Relaxed structures: Fm-3m HoAs(100) on Pa-3 ZnSe2(100)

9 cells of HoAs(100) on 4 of ZnSe2(100), with [01-1] along [010]; the film is strained by +2.7% and +2.7% in the plane and −0.6% along its normal. The learned potential PET-MAD placed the film on the substrate, for up to three pairs of terminations. DFT then relaxed up to 6 Å on each side of the interface, with the rest of the substrate held and the rest of the film rigid, and the same atoms of each slab alone.

The interface (36 As, 36 Ho, 128 Se and 64 Zn atoms), relaxed in r2SCAN+rVV10:
264
Lattice="12.5597 0 0 0 12.5597 0 0 0 50.4" pbc="T T F"
Se 5.584 0.822 7.641
Se 11.864 0.822 7.641
Se 3.84 3.956 7.638
Se 10.12 3.956 7.638
Se 5.584 7.102 7.641
Se 11.864 7.102 7.641
Se 3.84 10.236 7.638
Se 10.12 10.236 7.638
Zn 3.36 0.041 8.603
Zn 9.639 0.041 8.603
Zn 6.068 3.19 8.609
Zn 12.348 3.19 8.609
Zn 3.36 6.321 8.603
Zn 9.639 6.321 8.603
Zn 6.068 9.47 8.609
Zn 12.348 9.47 8.609
Se 2.442 2.524 8.928
Se 8.722 2.524 8.928
Se 0.701 5.669 8.93
Se 6.981 5.669 8.93
Se 2.442 8.804 8.928
Se 8.722 8.804 8.928
Se 0.701 11.949 8.93
Se 6.981 11.949 8.93
Se 5.577 2.444 10.918
Se 11.857 2.444 10.918
Se 3.848 5.583 10.918
Se 10.128 5.583 10.918
Se 5.577 8.724 10.918
Se 11.857 8.724 10.918
Se 3.848 11.863 10.918
Se 10.128 11.863 10.918
Zn 3.076 3.109 11.435
Zn 9.356 3.109 11.435
Zn 0.075 6.248 11.437
Zn 6.354 6.248 11.437
Zn 3.076 9.389 11.435
Zn 9.356 9.389 11.435
Zn 0.075 12.528 11.437
Zn 6.354 12.528 11.437
Se 2.453 0.691 12.22
Se 8.733 0.691 12.22
Se 0.694 3.829 12.221
Se 6.973 3.829 12.221
Se 2.453 6.971 12.22
Se 8.733 6.971 12.22
Se 0.694 10.109 12.221
Se 6.973 10.109 12.221
Se 5.596 0.683 13.975
Se 11.876 0.683 13.975
Se 3.823 3.823 13.975
Se 10.103 3.823 13.975
Se 5.596 6.963 13.975
Se 11.876 6.963 13.975
Se 3.823 10.103 13.975
Se 10.103 10.103 13.975
Zn 3.14 0 14.658
Zn 9.42 0 14.658
Zn 0 3.14 14.658
Zn 6.28 3.14 14.658
Zn 3.14 6.28 14.658
Zn 9.42 6.28 14.658
Zn 0 9.42 14.658
Zn 6.28 9.42 14.658
Se 2.457 2.457 15.341
Se 8.736 2.457 15.341
Se 0.683 5.596 15.341
Se 6.963 5.596 15.341
Se 2.457 8.736 15.341
Se 8.736 8.736 15.341
Se 0.683 11.876 15.341
Se 6.963 11.876 15.341
Se 5.596 2.457 17.115
Se 11.876 2.457 17.115
Se 3.823 5.596 17.115
Se 10.103 5.596 17.115
Se 5.596 8.736 17.115
Se 11.876 8.736 17.115
Se 3.823 11.876 17.115
Se 10.103 11.876 17.115
Zn 0 0 17.798
Zn 6.28 0 17.798
Zn 3.14 3.14 17.798
Zn 9.42 3.14 17.798
Zn 0 6.28 17.798
Zn 6.28 6.28 17.798
Zn 3.14 9.42 17.798
Zn 9.42 9.42 17.798
Se 2.457 0.683 18.481
Se 8.736 0.683 18.481
Se 0.683 3.823 18.481
Se 6.963 3.823 18.481
Se 2.457 6.963 18.481
Se 8.736 6.963 18.481
Se 0.683 10.103 18.481
Se 6.963 10.103 18.481
Se 5.596 0.683 20.255
Se 11.876 0.683 20.255
Se 3.823 3.823 20.255
Se 10.103 3.823 20.255
Se 5.596 6.963 20.255
Se 11.876 6.963 20.255
Se 3.823 10.103 20.255
Se 10.103 10.103 20.255
Zn 3.14 0 20.938
Zn 9.42 0 20.938
Zn 0 3.14 20.938
Zn 6.28 3.14 20.938
Zn 3.14 6.28 20.938
Zn 9.42 6.28 20.938
Zn 0 9.42 20.938
Zn 6.28 9.42 20.938
Se 2.457 2.457 21.621
Se 8.736 2.457 21.621
Se 0.683 5.596 21.621
Se 6.963 5.596 21.621
Se 2.457 8.736 21.621
Se 8.736 8.736 21.621
Se 0.683 11.876 21.621
Se 6.963 11.876 21.621
Se 5.596 2.457 23.394
Se 11.876 2.457 23.394
Se 3.823 5.596 23.394
Se 10.103 5.596 23.394
Se 5.596 8.736 23.394
Se 11.876 8.736 23.394
Se 3.823 11.876 23.394
Se 10.103 11.876 23.394
Zn 0 0 24.078
Zn 6.28 0 24.078
Zn 3.14 3.14 24.078
Zn 9.42 3.14 24.078
Zn 0 6.28 24.078
Zn 6.28 6.28 24.078
Zn 3.14 9.42 24.078
Zn 9.42 9.42 24.078
Se 2.457 0.683 24.761
Se 8.736 0.683 24.761
Se 0.683 3.823 24.761
Se 6.963 3.823 24.761
Se 2.457 6.963 24.761
Se 8.736 6.963 24.761
Se 0.683 10.103 24.761
Se 6.963 10.103 24.761
Se 10.127 3.748 26.515
Se 5.512 6.958 26.542
Se 11.964 6.997 26.526
Se 3.774 10.12 26.55
Se 10.283 10.118 26.609
Se 5.491 0.661 26.669
Se 3.781 3.859 26.676
Se 12.015 0.709 26.762
Zn 3.074 6.299 27.047
Zn 9.468 6.376 27.086
Zn 6.245 9.437 27.137
Zn 12.491 3.146 27.369
Zn 6.125 3.098 27.479
Zn 9.622 12.5 27.462
Se 8.684 2.348 27.78
Se 6.93 5.54 27.785
Se 8.744 8.765 27.802
Zn 12.435 9.265 27.767
Se 7.024 11.809 27.82
Zn 3.355 12.357 27.827
Se 0.711 5.578 27.903
Se 2.482 8.707 27.945
Se 2.438 2.541 28.129
Se 0.798 12.011 28.293
Se 9.859 5.451 29.327
Se 5.938 8.579 29.624
Se 10.046 11.891 29.933
Se 5.585 2.471 29.959
Zn 12.054 6.339 29.985
Zn 3.674 9.4 30.05
Se 11.768 2.707 30.075
Zn 9.234 2.96 30.112
Zn 6.54 6.22 30.146
Se 11.904 8.697 30.136
Zn 9.498 9.247 30.135
Se 3.904 11.793 30.206
Zn 6.34 12.052 30.202
Zn 3.29 3.478 30.255
Zn 0.536 0.658 30.565
Se 8.403 0.644 31.065
Se 7.126 3.959 31.072
Se 4.045 5.658 31.053
Se 8.834 6.684 31.069
Se 7.276 9.804 31.188
Se 2.624 7.618 31.313
Se 0.214 4.566 31.441
Se 2.361 1.794 31.925
Se 12.525 11.37 32.077
As 1.216 2.462 33.984
As 5.48 2.476 34.023
As 9.616 2.527 34
Ho 3.424 4.605 33.99
Ho 7.544 4.572 34.036
As 1.164 6.598 34.039
As 5.517 6.676 34.031
Ho 3.439 8.643 33.989
As 1.411 10.847 33.957
As 5.439 10.848 34.026
As 9.555 10.812 34.032
Ho 3.553 0.373 34.102
Ho 7.558 0.372 34.062
Ho 11.53 0.418 34.127
Ho 11.614 4.655 34.067
As 9.635 6.741 34.113
Ho 7.512 8.777 34.094
Ho 11.678 8.759 34.065
As 3.312 8.764 36.848
As 3.347 0.373 36.911
As 7.543 0.386 36.901
As 11.732 0.393 36.904
Ho 1.306 2.463 36.908
Ho 5.466 2.488 36.872
Ho 9.617 2.499 36.876
As 11.749 4.528 36.906
As 3.356 4.567 36.859
As 7.535 4.577 36.896
Ho 1.252 6.644 36.863
Ho 5.447 6.66 36.877
Ho 9.618 6.672 36.918
As 7.525 8.757 36.926
As 11.732 8.773 36.883
Ho 5.445 10.836 36.879
Ho 9.601 10.841 36.882
Ho 1.226 10.863 36.895
As 1.254 2.474 39.729
As 5.441 2.474 39.729
As 9.627 2.474 39.729
As 1.254 6.661 39.729
As 5.441 6.661 39.729
As 9.627 6.661 39.729
As 1.254 10.847 39.729
As 5.441 10.847 39.729
As 9.627 10.847 39.729
Ho 3.352 0.382 39.758
Ho 7.538 0.382 39.758
Ho 11.725 0.382 39.758
Ho 3.352 4.569 39.758
Ho 7.538 4.569 39.758
Ho 11.725 4.569 39.758
Ho 3.352 8.755 39.758
Ho 7.538 8.755 39.758
Ho 11.725 8.755 39.758
Ho 1.254 2.477 42.537
Ho 5.441 2.477 42.537
Ho 9.628 2.477 42.537
Ho 1.254 6.664 42.537
Ho 5.441 6.664 42.537
Ho 9.628 6.664 42.537
Ho 1.254 10.85 42.537
Ho 5.441 10.85 42.537
Ho 9.628 10.85 42.537
As 3.35 0.382 42.674
As 7.537 0.382 42.674
As 11.723 0.382 42.674
As 3.35 4.569 42.674
As 7.537 4.569 42.674
As 11.723 4.569 42.674
As 3.35 8.755 42.674
As 7.537 8.755 42.674
As 11.723 8.755 42.674

The strained slab of Fm-3m HoAs(100) alone (36 As and 36 Ho atoms), relaxed in r2SCAN+rVV10:
72
Lattice="12.5597 0 0 0 12.5597 0 0 0 22.4" pbc="T T F"
As 1.253 2.475 6.868
As 5.439 2.475 6.868
As 9.626 2.475 6.868
As 1.253 6.662 6.868
As 5.439 6.662 6.868
As 9.626 6.662 6.868
As 1.253 10.848 6.868
As 5.439 10.848 6.868
As 9.626 10.848 6.868
Ho 3.345 0.383 7.029
Ho 7.532 0.383 7.029
Ho 11.718 0.383 7.029
Ho 3.345 4.569 7.029
Ho 7.532 4.569 7.029
Ho 11.718 4.569 7.029
Ho 3.345 8.756 7.029
Ho 7.532 8.756 7.029
Ho 11.718 8.756 7.029
As 3.346 0.381 9.806
As 7.532 0.381 9.806
As 11.719 0.381 9.806
Ho 1.253 2.474 9.761
Ho 5.44 2.474 9.761
Ho 9.626 2.474 9.761
As 3.346 4.567 9.806
As 7.532 4.567 9.806
As 11.719 4.567 9.806
Ho 1.253 6.661 9.761
Ho 5.44 6.661 9.761
Ho 9.626 6.661 9.761
As 3.346 8.754 9.806
As 7.532 8.754 9.806
As 11.719 8.754 9.806
Ho 1.253 10.847 9.761
Ho 5.44 10.847 9.761
Ho 9.626 10.847 9.761
As 1.252 2.472 12.63
As 5.439 2.472 12.63
As 9.625 2.472 12.63
As 1.252 6.658 12.63
As 5.439 6.658 12.63
As 9.625 6.658 12.63
As 1.252 10.845 12.63
As 5.439 10.845 12.63
As 9.625 10.845 12.63
Ho 3.349 0.38 12.659
Ho 7.536 0.38 12.659
Ho 11.722 0.38 12.659
Ho 3.349 4.566 12.659
Ho 7.536 4.566 12.659
Ho 11.722 4.566 12.659
Ho 3.349 8.753 12.659
Ho 7.536 8.753 12.659
Ho 11.722 8.753 12.659
Ho 1.252 2.475 15.438
Ho 5.439 2.475 15.438
Ho 9.625 2.475 15.438
Ho 1.252 6.661 15.438
Ho 5.439 6.661 15.438
Ho 9.625 6.661 15.438
Ho 1.252 10.848 15.438
Ho 5.439 10.848 15.438
Ho 9.625 10.848 15.438
As 3.348 0.38 15.575
As 7.534 0.38 15.575
As 11.721 0.38 15.575
As 3.348 4.566 15.575
As 7.534 4.566 15.575
As 11.721 4.566 15.575
As 3.348 8.753 15.575
As 7.534 8.753 15.575
As 11.721 8.753 15.575
